Relaxed surfaces of Pd7Bi8 (P-3m1)

Miller indices refer to the conventional cell with roughly a = 8.5 Å, c = 5.7 Å. A slab's termination, or an adsorbate's site, needn't be the most stable one. Unless it was free, the lattice is the bulk crystal's, which may come from another functional.

A (10-10) slab (16 Bi and 14 Pd atoms), relaxed in r2SCAN with the first 15 atoms held:
30
Lattice="5.7346 0 0 0 8.4467 0 0 0 27.8944" pbc="T T F"
Bi 4.383 2.034 6.131
Bi 4.383 6.413 6.131
Pd 2.893 0 7.249
Pd 5.59 4.223 7.226
Pd 0.096 0 7.303
Bi 1.562 2.251 8.249
Bi 1.562 6.196 8.249
Bi 4.363 0 9.614
Bi 4.28 4.223 9.567
Pd 0 2.112 10.833
Pd 2.867 2.112 10.833
Pd 0 6.335 10.833
Pd 2.867 6.335 10.833
Bi 1.454 0 12.099
Bi 1.372 4.223 12.052
Bi 4.28 2.059 13.275
Bi 4.28 6.388 13.275
Pd 0.007 0 14.475
Pd 0.003 4.223 14.486
Pd 2.888 4.223 14.458
Bi 1.49 2.076 15.624
Bi 1.49 6.37 15.624
Bi 4.462 0 16.987
Bi 4.354 4.223 16.975
Pd 2.921 2.048 18.02
Pd 2.921 6.399 18.02
Pd 0.097 2.175 18.087
Pd 0.097 6.271 18.087
Bi 1.41 0 19.223
Bi 1.614 4.223 19.218

A (10-10) slab (16 Bi and 14 Pd atoms), relaxed in r2SCAN with the first 15 atoms held:
30
Lattice="5.7346 0 0 0 8.4467 0 0 0 27.8944" pbc="T T F"
Bi 1.396 0 6.136
Bi 1.596 4.223 6.136
Pd 2.903 2.053 7.333
Pd 0.069 2.173 7.258
Pd 0.069 6.274 7.258
Pd 2.903 6.394 7.333
Bi 4.436 0 8.384
Bi 4.34 4.223 8.402
Bi 1.454 2.071 9.708
Bi 1.454 6.376 9.708
Pd 0 0 10.904
Pd 0 4.223 10.904
Pd 2.867 4.223 10.904
Bi 4.28 2.071 12.099
Bi 4.28 6.376 12.099
Bi 1.428 0 13.28
Bi 1.37 4.223 13.308
Pd 2.853 2.108 14.532
Pd 2.853 6.338 14.532
Pd 0.016 2.123 14.575
Pd 0.016 6.324 14.575
Bi 4.372 0 15.71
Bi 4.268 4.223 15.74
Bi 1.573 2.262 17.132
Bi 1.573 6.185 17.132
Pd 0.101 0 18.025
Pd 2.903 0 18.091
Pd 5.563 4.223 18.099
Bi 4.395 2.029 19.216
Bi 4.395 6.418 19.216

A (10-10) slab with H added as an adsorbate (32 Bi, 1 H and 28 Pd atoms), relaxed in r2SCAN with the first 30 atoms held:
61
Lattice="5.7346 8.4467 0 -5.7346 8.4467 0 0 0 27.8944" pbc="T T F"
Bi 1.596 4.223 6.136
Bi -4.339 8.447 6.136
Bi 1.396 8.447 6.136
Bi 1.596 12.67 6.136
Pd 0.069 2.173 7.258
Pd 0.069 6.274 7.258
Pd -2.832 6.394 7.333
Pd 2.903 6.394 7.333
Pd -2.832 10.5 7.333
Pd 2.903 10.5 7.333
Pd 0.069 10.62 7.258
Pd 0.069 14.72 7.258
Bi -1.395 4.223 8.402
Bi -1.299 8.447 8.384
Bi 4.436 8.447 8.384
Bi -1.395 12.67 8.402
Bi -4.28 6.376 9.708
Bi 1.454 6.376 9.708
Bi -4.28 10.518 9.708
Bi 1.454 10.518 9.708
Pd 0 0 10.904
Pd -2.867 4.223 10.904
Pd 0 4.223 10.904
Pd 2.867 4.223 10.904
Pd 0 8.447 10.904
Pd 0 12.67 10.904
Bi -1.454 6.376 12.099
Bi 4.28 6.376 12.099
Bi -1.454 10.518 12.099
Bi 4.28 10.518 12.099
Bi 1.371 4.253 13.31
Bi -4.308 8.447 13.282
Bi 1.41 8.447 13.304
Bi 1.371 12.641 13.31
Pd -2.895 6.33 14.517
Pd -2.895 10.564 14.517
Pd 0.016 2.141 14.562
Pd -0.002 6.331 14.595
Pd 2.858 6.378 14.552
Pd 2.858 10.516 14.552
Pd -0.002 10.563 14.595
Pd 0.016 14.753 14.562
Bi -1.478 4.213 15.725
Bi -1.397 8.447 15.718
Bi 4.441 8.447 15.733
Bi -1.478 12.681 15.725
Bi -4.149 6.187 17.106
Bi 1.503 6.162 17.135
Bi -4.149 10.706 17.106
Bi 1.503 10.732 17.135
Pd 0.077 8.447 18.02
Pd 2.89 8.447 18.037
Pd -0.202 4.122 18.103
Pd -0.202 12.772 18.103
Pd -5.682 8.447 18.217
Pd -2.866 8.447 18.216
Bi -1.288 6.373 19.209
H -4.296 8.447 19.218
Bi -1.288 10.521 19.209
Bi 4.251 6.406 19.271
Bi 4.251 10.488 19.271

A (10-10) slab with H added as an adsorbate (32 Bi, 1 H and 28 Pd atoms), relaxed in r2SCAN with the first 30 atoms held:
61
Lattice="5.7346 8.4467 0 -5.7346 8.4467 0 0 0 27.8944" pbc="T T F"
Bi -1.352 2.034 6.131
Bi -1.352 6.413 6.131
Bi -1.352 10.481 6.131
Bi -1.352 14.859 6.131
Pd -0.145 4.223 7.226
Pd -2.842 8.447 7.249
Pd 2.893 8.447 7.249
Pd -0.145 12.67 7.226
Pd -5.639 8.447 7.303
Pd 0.096 8.447 7.303
Bi -4.173 6.196 8.249
Bi 1.562 6.196 8.249
Bi -4.173 10.697 8.249
Bi 1.562 10.697 8.249
Bi -1.454 4.223 9.567
Bi -1.372 8.447 9.614
Bi 4.363 8.447 9.614
Bi -1.454 12.67 9.567
Pd 0 2.112 10.833
Pd -2.867 6.335 10.833
Pd 0 6.335 10.833
Pd 2.867 6.335 10.833
Pd -2.867 10.558 10.833
Pd 0 10.558 10.833
Pd 2.867 10.558 10.833
Pd 0 14.782 10.833
Bi 1.372 4.223 12.052
Bi -4.28 8.447 12.099
Bi 1.454 8.447 12.099
Bi 1.372 12.67 12.052
Bi -1.449 6.377 13.275
Bi 4.279 6.398 13.288
Bi -1.445 10.532 13.277
Bi 4.288 10.48 13.275
Pd -2.842 4.213 14.437
Pd 0.001 4.199 14.47
Pd -5.715 8.428 14.501
Pd -0.004 8.447 14.463
Pd -2.847 12.693 14.469
Pd 0.01 12.69 14.5
Bi -4.226 6.364 15.641
Bi 1.443 6.351 15.627
Bi -4.235 10.513 15.601
Bi 1.489 10.522 15.588
Bi -1.371 4.248 16.939
Bi -1.3 8.435 16.947
Bi 4.448 8.465 17.019
Bi -1.368 12.654 16.999
Pd 2.88 6.381 17.988
Pd -2.823 10.458 18.008
Pd 2.916 10.564 17.987
Pd 0.097 2.227 18.059
Pd -2.802 6.393 18.138
Pd 0.088 10.547 18.057
Pd 0.097 14.731 18.083
Pd 0.054 6.294 18.252
Bi 1.651 4.207 19.239
H -1.407 6.405 19.188
Bi -4.382 8.482 19.244
Bi 1.491 8.469 19.235
Bi 1.52 12.643 19.223

A (10-10) slab with H added as an adsorbate (32 Bi, 1 H and 28 Pd atoms), relaxed in r2SCAN with the first 30 atoms held:
61
Lattice="5.7346 8.4467 0 -5.7346 8.4467 0 0 0 27.8944" pbc="T T F"
Bi 1.596 4.223 6.136
Bi -4.339 8.447 6.136
Bi 1.396 8.447 6.136
Bi 1.596 12.67 6.136
Pd 0.069 2.173 7.258
Pd 0.069 6.274 7.258
Pd -2.832 6.394 7.333
Pd 2.903 6.394 7.333
Pd -2.832 10.5 7.333
Pd 2.903 10.5 7.333
Pd 0.069 10.62 7.258
Pd 0.069 14.72 7.258
Bi -1.395 4.223 8.402
Bi -1.299 8.447 8.384
Bi 4.436 8.447 8.384
Bi -1.395 12.67 8.402
Bi -4.28 6.376 9.708
Bi 1.454 6.376 9.708
Bi -4.28 10.518 9.708
Bi 1.454 10.518 9.708
Pd 0 0 10.904
Pd -2.867 4.223 10.904
Pd 0 4.223 10.904
Pd 2.867 4.223 10.904
Pd 0 8.447 10.904
Pd 0 12.67 10.904
Bi -1.454 6.376 12.099
Bi 4.28 6.376 12.099
Bi -1.454 10.518 12.099
Bi 4.28 10.518 12.099
Bi 1.389 4.231 13.316
Bi -4.303 8.446 13.275
Bi 1.451 8.451 13.269
Bi 1.402 12.653 13.3
Pd -2.871 6.33 14.543
Pd 0.019 6.312 14.548
Pd -2.886 10.525 14.546
Pd 2.891 10.524 14.548
Pd 0.014 14.75 14.515
Pd 0.016 2.152 14.56
Pd 2.854 6.392 14.566
Pd 0.027 10.578 14.553
Bi -1.323 8.44 15.699
Bi -1.481 12.671 15.685
Bi -1.471 4.22 15.778
Bi 4.486 8.438 15.772
Bi 1.448 10.766 17.051
Bi 1.395 14.678 17.063
Bi 1.566 6.255 17.171
Bi -4.073 10.619 17.153
Pd 0.096 8.516 18.045
Pd -0.056 4.136 18.08
Pd -2.79 8.238 18.057
Pd 2.904 8.636 18.056
Pd -0.258 12.709 18.096
Pd -5.619 8.456 18.234
Bi -1.161 6.373 19.227
Bi 4.172 6.414 19.175
Bi -1.495 10.505 19.156
Bi -1.372 2.115 19.386
H 0.219 0.879 19.713

A (10-10) slab with H added as an adsorbate (32 Bi, 1 H and 28 Pd atoms), relaxed in r2SCAN with the first 30 atoms held:
61
Lattice="5.7346 8.4467 0 -5.7346 8.4467 0 0 0 27.8944" pbc="T T F"
Bi 1.596 4.223 6.136
Bi -4.339 8.447 6.136
Bi 1.396 8.447 6.136
Bi 1.596 12.67 6.136
Pd 0.069 2.173 7.258
Pd 0.069 6.274 7.258
Pd -2.832 6.394 7.333
Pd 2.903 6.394 7.333
Pd -2.832 10.5 7.333
Pd 2.903 10.5 7.333
Pd 0.069 10.62 7.258
Pd 0.069 14.72 7.258
Bi -1.395 4.223 8.402
Bi -1.299 8.447 8.384
Bi 4.436 8.447 8.384
Bi -1.395 12.67 8.402
Bi -4.28 6.376 9.708
Bi 1.454 6.376 9.708
Bi -4.28 10.518 9.708
Bi 1.454 10.518 9.708
Pd 0 0 10.904
Pd -2.867 4.223 10.904
Pd 0 4.223 10.904
Pd 2.867 4.223 10.904
Pd 0 8.447 10.904
Pd 0 12.67 10.904
Bi -1.454 6.376 12.099
Bi 4.28 6.376 12.099
Bi -1.454 10.518 12.099
Bi 4.28 10.518 12.099
Bi 1.371 4.223 13.31
Bi -4.289 8.437 13.277
Bi 1.445 8.457 13.277
Bi 1.401 12.67 13.315
Pd 2.864 6.339 14.535
Pd -2.87 10.554 14.535
Pd 0.015 2.129 14.554
Pd 0.015 6.318 14.554
Pd -2.881 6.351 14.574
Pd 2.853 10.543 14.574
Pd 0.016 10.592 14.55
Pd 0.016 14.748 14.55
Bi -1.474 4.223 15.728
Bi 4.411 8.441 15.693
Bi -1.324 8.453 15.693
Bi -1.481 12.67 15.78
Bi 1.441 2.407 17.064
Bi 1.441 6.04 17.064
Bi -4.157 6.353 17.187
Bi 1.577 10.541 17.187
Pd 2.896 8.153 18.007
Pd -2.839 8.74 18.007
Pd -0.026 12.67 18.042
Pd 0.059 0.184 18.063
Pd 0.059 8.263 18.063
Pd -0.397 4.223 18.271
Bi -1.647 6.449 19.247
Bi 4.087 10.445 19.247
Bi -1.136 10.462 19.225
Bi -1.136 14.878 19.225
H 0.141 4.223 19.771

A (10-10) slab with CO added as an adsorbate (32 Bi, 1 C, 1 O and 28 Pd atoms), relaxed in r2SCAN with the first 30 atoms held:
62
Lattice="5.7346 8.4467 0 -5.7346 8.4467 0 0 0 27.8944" pbc="T T F"
Bi 1.596 4.223 6.136
Bi -4.339 8.447 6.136
Bi 1.396 8.447 6.136
Bi 1.596 12.67 6.136
Pd 0.069 2.173 7.258
Pd 0.069 6.274 7.258
Pd -2.832 6.394 7.333
Pd 2.903 6.394 7.333
Pd -2.832 10.5 7.333
Pd 2.903 10.5 7.333
Pd 0.069 10.62 7.258
Pd 0.069 14.72 7.258
Bi -1.395 4.223 8.402
Bi -1.299 8.447 8.384
Bi 4.436 8.447 8.384
Bi -1.395 12.67 8.402
Bi -4.28 6.376 9.708
Bi 1.454 6.376 9.708
Bi -4.28 10.518 9.708
Bi 1.454 10.518 9.708
Pd 0 0 10.904
Pd -2.867 4.223 10.904
Pd 0 4.223 10.904
Pd 2.867 4.223 10.904
Pd 0 8.447 10.904
Pd 0 12.67 10.904
Bi -1.454 6.376 12.099
Bi 4.28 6.376 12.099
Bi -1.454 10.518 12.099
Bi 4.28 10.518 12.099
Bi 1.383 4.286 13.312
Bi -4.298 8.447 13.264
Bi 1.406 8.447 13.304
Bi 1.383 12.607 13.312
Pd 0.021 2.16 14.529
Pd -2.896 6.324 14.506
Pd -2.896 10.57 14.506
Pd 0.021 14.733 14.529
Pd -0.007 6.353 14.601
Pd 2.87 6.431 14.58
Pd -0.007 10.54 14.601
Pd 2.87 10.462 14.58
Bi -1.487 4.204 15.71
Bi -1.487 12.69 15.71
Bi -1.434 8.447 15.758
Bi 4.559 8.447 15.777
Bi -4.164 6.189 17.069
Bi 1.456 6.152 17.13
Bi -4.164 10.705 17.069
Bi 1.456 10.741 17.13
Pd 0.071 8.447 18.045
Pd 2.896 8.447 17.973
Pd -0.225 4.081 18.093
Pd -0.225 12.813 18.093
Pd -2.922 8.447 18.318
Pd -5.708 8.447 18.385
Bi -1.272 6.351 19.219
Bi -1.272 10.542 19.219
Bi 4.112 6.36 19.269
Bi 4.112 10.533 19.269
C -4.325 8.447 19.851
O -4.225 8.447 21.009

A (10-10) slab with CO added as an adsorbate (32 Bi, 1 C, 1 O and 28 Pd atoms), relaxed in r2SCAN with the first 30 atoms held:
62
Lattice="5.7346 8.4467 0 -5.7346 8.4467 0 0 0 27.8944" pbc="T T F"
Bi -1.352 2.034 6.131
Bi -1.352 6.413 6.131
Bi -1.352 10.481 6.131
Bi -1.352 14.859 6.131
Pd -0.145 4.223 7.226
Pd -2.842 8.447 7.249
Pd 2.893 8.447 7.249
Pd -0.145 12.67 7.226
Pd -5.639 8.447 7.303
Pd 0.096 8.447 7.303
Bi -4.173 6.196 8.249
Bi 1.562 6.196 8.249
Bi -4.173 10.697 8.249
Bi 1.562 10.697 8.249
Bi -1.454 4.223 9.567
Bi -1.372 8.447 9.614
Bi 4.363 8.447 9.614
Bi -1.454 12.67 9.567
Pd 0 2.112 10.833
Pd -2.867 6.335 10.833
Pd 0 6.335 10.833
Pd 2.867 6.335 10.833
Pd -2.867 10.558 10.833
Pd 0 10.558 10.833
Pd 2.867 10.558 10.833
Pd 0 14.782 10.833
Bi 1.372 4.223 12.052
Bi -4.28 8.447 12.099
Bi 1.454 8.447 12.099
Bi 1.372 12.67 12.052
Bi -1.453 6.394 13.272
Bi 4.284 6.367 13.286
Bi -1.47 10.505 13.276
Bi 4.292 10.519 13.267
Pd -2.843 4.22 14.459
Pd 0.009 4.259 14.456
Pd -5.719 8.46 14.463
Pd -0.013 8.453 14.476
Pd -2.863 12.613 14.515
Pd -0.007 12.657 14.481
Bi -4.255 6.371 15.571
Bi 1.524 6.405 15.582
Bi 1.478 10.522 15.595
Bi 1.358 2.118 15.772
Bi -1.281 4.13 16.931
Bi 4.488 8.541 16.941
Bi -1.285 8.41 17.019
Bi -1.35 12.753 17.006
Pd -2.772 6.24 17.922
Pd 0.136 6.192 18.046
Pd 2.948 6.533 17.974
Pd -2.801 10.546 18.031
Pd 2.879 10.515 17.983
Pd 0.064 10.634 18.051
Pd 0.125 14.875 18.068
Pd 0.089 2.148 18.493
Bi -4.008 8.351 19.248
Bi 1.322 8.444 19.202
Bi 1.507 12.693 19.193
Bi 1.806 4.326 19.265
C -0.769 2.115 20.225
O -1.233 2.089 21.269
